Relaxed surfaces of MgAl2C2 (P-3m1)

Miller indices refer to the conventional cell with roughly a = 3.4 Å, c = 5.8 Å. A slab's termination, or an adsorbate's site, needn't be the most stable one. Unless it was free, the lattice is the bulk crystal's, which may come from another functional.

A (01-11) slab (12 Al, 12 C and 6 Mg atoms), relaxed in r2SCAN:
30
Lattice="3.3727 0 0 -1.6863 6.4793 0 0 0 29.0048" pbc="T T F"
Al 1.686 3.714 7.341
C 0 4.611 7.783
Mg 0 0.116 7.947
C 1.686 1.844 8.165
Al 0 2.627 8.859
Al 0 5.103 9.746
C 1.686 5.947 10.419
Mg 1.686 1.31 10.625
C 0 3.148 10.791
Al 1.686 4.007 11.421
Al 1.686 6.414 12.379
C 1.686 0.791 13.029
Mg 0 2.636 13.194
C 1.686 4.472 13.372
Al 0 5.32 14.03
Al 1.686 1.264 14.975
C 0 2.112 15.633
Mg 1.686 3.948 15.811
C 0 5.793 15.976
Al 0 0.169 16.626
Al 0 2.576 17.584
C 1.686 3.435 18.214
Mg 0 5.274 18.38
C 0 0.636 18.586
Al 1.687 1.48 19.259
Al 1.686 3.957 20.146
C 0 4.739 20.84
Mg 1.687 6.468 21.058
C 1.686 1.972 21.222
Al 0 2.87 21.663

A (0001) slab (6 Al, 6 C and 3 Mg atoms), relaxed in r2SCAN:
15
Lattice="3.3727 0 0 -1.6863 2.9208 0 0 0 29.9412" pbc="T T F"
Al 0 1.947 7.181
C 1.686 0.974 7.598
Mg 0 0 9.183
C 0 1.947 10.753
Al 1.686 0.974 11.212
Al 0 1.947 12.944
C 1.686 0.974 13.406
Mg 0 0 14.971
C 0 1.947 16.535
Al 1.686 0.974 16.997
Al 0 1.947 18.729
C 1.686 0.974 19.189
Mg 0 0 20.758
C 0 1.947 22.343
Al 1.686 0.974 22.76

A (10-10) slab (20 Al, 20 C and 10 Mg atoms), relaxed in r2SCAN:
50
Lattice="5.7836 0 0 0 6.7453 0 0 0 28.9241" pbc="T T F"
Mg 5.6 0 7.586
C 1.198 1.639 8.194
Al 0.388 3.375 8.154
C 1.2 5.109 8.191
Al 3.156 1.858 8.373
Al 3.158 4.889 8.369
C 3.811 0 8.92
C 4.26 3.374 8.946
Al 1.746 0 9.16
Mg 5.78 1.797 10.292
Mg 0.008 4.949 10.302
Al 3.483 3.375 10.915
Al 3.632 6.743 10.989
C 1.435 6.742 11.143
C 1.419 3.375 11.223
C 4.102 1.699 11.928
C 4.109 5.047 11.946
Al 1.962 1.696 12.099
Al 1.971 5.048 12.115
Mg 5.703 3.372 12.976
Mg 5.754 6.744 13.032
Al 3.732 1.683 13.924
Al 3.747 5.062 13.957
C 1.544 1.668 14.055
C 1.557 5.077 14.065
C 4.24 0.019 14.869
C 4.227 3.354 14.859
Al 2.051 0.003 15
Al 2.036 3.369 14.967
Mg 0.03 1.687 15.893
Mg 0.081 5.06 15.948
Al 3.813 3.384 16.809
Al 3.822 6.735 16.825
C 1.675 3.385 16.978
C 1.681 6.732 16.996
C 4.364 5.056 17.701
C 4.348 1.69 17.781
Al 2.151 1.689 17.935
Al 2.3 5.056 18.009
Mg 5.775 3.482 18.622
Mg 0.004 6.635 18.632
Al 4.037 1.686 19.764
C 1.973 1.686 20.004
C 1.523 5.058 19.978
Al 2.626 3.542 20.555
Al 2.627 6.573 20.551
C 4.585 0.048 20.73
C 4.584 3.323 20.733
Al 5.396 5.057 20.77
Mg 0.184 1.686 21.338

A (01-12) slab (24 Al, 24 C and 12 Mg atoms), relaxed in r2SCAN:
60
Lattice="6.7453 0 0 0 8.2204 0 0 0 26.65" pbc="T T F"
Mg 0 7.694 7.297
Al 0 5.096 7.448
Al 3.373 5.43 7.441
C 1.605 6.234 7.605
C 5.14 6.234 7.605
C 3.373 3.881 8.829
C 0 3.768 8.91
Mg 1.748 2.18 9.206
Mg 4.997 2.18 9.206
Al 1.687 4.829 9.246
Al 5.059 4.829 9.246
Al 1.774 7.484 9.221
Al 4.972 7.484 9.221
C 0 0.249 9.5
C 3.373 0.307 9.68
C 1.697 5.958 10.887
C 5.048 5.958 10.887
Al 0 6.943 11.152
Al 3.373 6.994 11.232
Al 0 1.335 11.263
Mg 0 4.116 11.322
Mg 3.373 4.186 11.346
Al 3.373 1.366 11.357
C 1.671 2.36 11.701
C 5.075 2.36 11.701
C 0 8.026 12.84
C 3.373 8.048 12.921
Al 1.669 0.83 13.228
Al 5.076 0.83 13.228
Mg 1.661 6.227 13.325
Mg 5.085 6.227 13.325
Al 1.669 3.403 13.422
Al 5.076 3.403 13.422
C 3.373 4.406 13.729
C 0 4.427 13.81
C 1.671 1.874 14.949
C 5.075 1.874 14.949
Mg 3.373 0.047 15.304
Mg 0 0.117 15.328
Al 3.373 2.867 15.293
Al 0 2.899 15.386
Al 3.373 5.46 15.418
Al 0 5.51 15.498
C 1.697 6.496 15.763
C 5.048 6.496 15.763
C 3.373 3.926 16.97
C 0 3.984 17.15
Mg 1.748 2.053 17.444
Mg 4.997 2.053 17.444
Al 1.774 4.969 17.429
Al 4.972 4.969 17.429
Al 1.687 7.625 17.404
Al 5.059 7.625 17.404
C 0 0.465 17.74
C 3.373 0.353 17.821
C 1.605 6.22 19.045
C 5.14 6.22 19.045
Al 3.373 7.024 19.209
Al 0 7.358 19.202
Mg 0 4.759 19.353

A (12-33) slab (22 Al, 22 C and 11 Mg atoms), relaxed in r2SCAN:
55
Lattice="6.6951 0 0 0.8495 8.8827 0 0 0 25.0789" pbc="T T F"
Al 4.011 6.793 7.22
C 4.557 4.98 7.351
Mg 6.686 6.164 7.747
C 2.159 6.88 8.172
C 5.305 7.929 8.19
Al 4.042 0.928 8.298
Al 2.885 4.994 8.375
Mg 0.091 0.094 8.713
Al 5.223 3.975 8.827
C 5.388 2.058 9.203
C 2.251 1.108 9.252
Al 3.389 8.027 9.337
Mg 0.964 2.943 9.768
Al 5.761 7.171 10.047
C 6.219 5.19 10.088
C 2.908 4.192 10.186
Al 3.512 2.314 10.275
Mg 1.649 6.186 10.602
Al 5.786 1.355 11.049
Al 4.304 5.302 11.103
C 3.914 7.284 11.122
C 7.041 8.295 11.081
Mg 1.729 0.543 11.652
Al 6.641 4.477 11.918
C 3.916 1.558 12.099
C 0.35 2.525 12.093
Al 5.138 8.469 12.19
Mg 2.548 3.598 12.539
Al 0.808 7.609 12.889
C 4.747 4.67 12.986
C 1.181 5.638 12.979
Al 5.152 2.719 13.161
Mg 3.368 6.653 13.427
Al 0.793 1.894 13.976
Al 6.007 5.841 14.03
C 5.601 7.784 13.998
C 2.033 8.795 13.957
Mg 3.448 1.01 14.477
Al 1.585 4.882 14.804
C 2.189 3.004 14.893
Al 6.031 0.024 15.032
C 5.573 2.006 14.991
Mg 4.133 4.253 15.311
Al 2.557 8.052 15.742
C 2.846 6.088 15.827
C 6.404 5.138 15.876
Al 6.569 3.221 16.252
Mg 5.006 7.101 16.366
Al 2.212 2.202 16.704
Al 1.055 6.267 16.781
C 2.938 0.316 16.907
C 7.337 8.15 16.889
Mg 5.106 1.032 17.332
C 0.54 2.216 17.728
Al 1.086 0.403 17.859

A (02-21) slab (32 Al, 32 C and 16 Mg atoms), relaxed in r2SCAN:
80
Lattice="6.7453 0 0 -1.6863 11.9302 0 0 0 25.6477" pbc="T T F"
Mg 0.002 0.481 7.38
Al 1.688 3.838 7.417
Al 5.059 3.828 7.407
C 1.59 1.89 7.839
C 5.157 1.884 7.835
C 3.377 4.678 7.931
C -0.003 4.663 8.056
Al 3.374 2.186 8.466
Mg 1.695 6.449 8.531
Mg 5.046 6.412 8.511
Al -0.001 2.574 8.739
Al 0.039 10.031 8.726
Al 3.334 10.034 8.731
C 0.01 8.064 9.143
C 3.364 8.066 9.147
C 5.061 10.873 9.236
C 1.685 10.801 9.425
Al 3.373 4.54 9.94
Mg 1.707 0.738 9.985
Mg 5.042 0.746 9.994
Al 5.061 8.644 9.953
Al 1.685 8.675 10.022
Al -0.001 4.702 10.08
C 3.375 2.444 10.558
C -0.003 2.493 10.702
C 1.725 5.274 10.863
C 5.021 5.279 10.872
Al 1.711 3.17 11.414
Al 5.033 3.181 11.424
Mg 3.375 6.96 11.383
Al 1.687 10.887 11.418
Al 5.06 10.882 11.357
Mg -0.007 7.058 11.491
C 5.066 8.794 11.939
C 1.681 8.764 12.017
C -0.017 11.576 12.2
C 3.392 11.573 12.194
Mg 0 1.436 12.803
Mg 3.373 1.424 12.845
Al -0.012 9.492 12.789
Al 3.387 9.467 12.772
Al 1.699 5.298 12.859
Al 5.045 5.324 12.876
C 1.703 3.214 13.448
C 5.04 3.218 13.454
C 0.005 6.027 13.631
C 3.365 5.997 13.709
Al -0.001 3.904 14.23
Mg 1.694 7.732 14.157
Al -0.025 11.62 14.234
Al 3.398 11.61 14.223
Al 3.371 3.908 14.291
Mg 5.056 7.831 14.265
C -0.039 9.517 14.784
C 3.411 9.511 14.776
C 3.376 0.367 14.946
C -0.003 0.417 15.089
Al 0.001 6.115 15.626
Al 1.687 10.089 15.568
Mg 1.666 2.123 15.663
Mg 5.076 2.114 15.654
Al 3.371 6.146 15.695
Al 5.058 10.251 15.708
C 0.001 3.99 16.223
C 3.371 3.917 16.412
C 1.677 6.727 16.505
C 5.068 6.724 16.501
Al 3.373 0.287 16.909
Al 1.647 4.759 16.922
Al 5.098 4.756 16.917
Mg -0.008 8.342 17.117
Mg 3.385 8.378 17.137
Al -0.002 0.674 17.182
C 1.689 10.128 17.592
C 5.055 10.112 17.717
C 1.783 0.97 17.809
C 4.961 0.976 17.813
Al -0.002 10.952 18.231
Al 3.373 10.963 18.241
Mg 3.37 2.379 18.267

A (11-22) slab (16 Al, 16 C and 8 Mg atoms), relaxed in r2SCAN:
40
Lattice="5.8416 0 0 0 6.6951 0 0 0 25.8553" pbc="T T F"
C 2.24 1.24 7.3
Al 4.057 1.772 7.461
Mg 3.329 5.802 7.877
Al 2.088 2.918 8.304
C 3.971 3.627 8.433
Al 1.039 0.594 8.625
C 4.952 0.464 8.675
Mg 5.745 4.881 9.421
Al 4.96 2.333 9.73
C 0.993 2.922 9.963
C 1.971 6.272 10.078
Al 3.899 0.056 10.35
Mg 2.907 4.132 10.703
Al 1.913 1.531 11.072
C 3.884 1.92 11.388
C 4.875 5.481 11.546
Al 0.984 5.883 11.775
Mg 0.034 3.312 12.265
Al 4.877 0.701 12.637
C 0.981 1.097 12.809
C 1.94 4.648 13.047
Al 3.886 5.044 13.218
Mg 2.887 2.433 13.591
Al 1.937 6.557 14.081
C 3.887 0.264 14.31
C 4.879 3.825 14.467
Al 1.008 4.214 14.784
Mg 0.014 1.613 15.152
Al 4.864 5.689 15.505
C 0.95 6.168 15.777
C 1.928 2.823 15.892
Al 3.803 3.411 16.125
Mg 3.017 0.864 16.435
Al 1.881 5.151 17.231
C 3.81 5.281 17.181
C 4.791 2.118 17.423
Al 0.833 2.827 17.551
Mg 5.434 6.638 17.979
Al 4.706 3.973 18.394
C 0.681 4.505 18.555
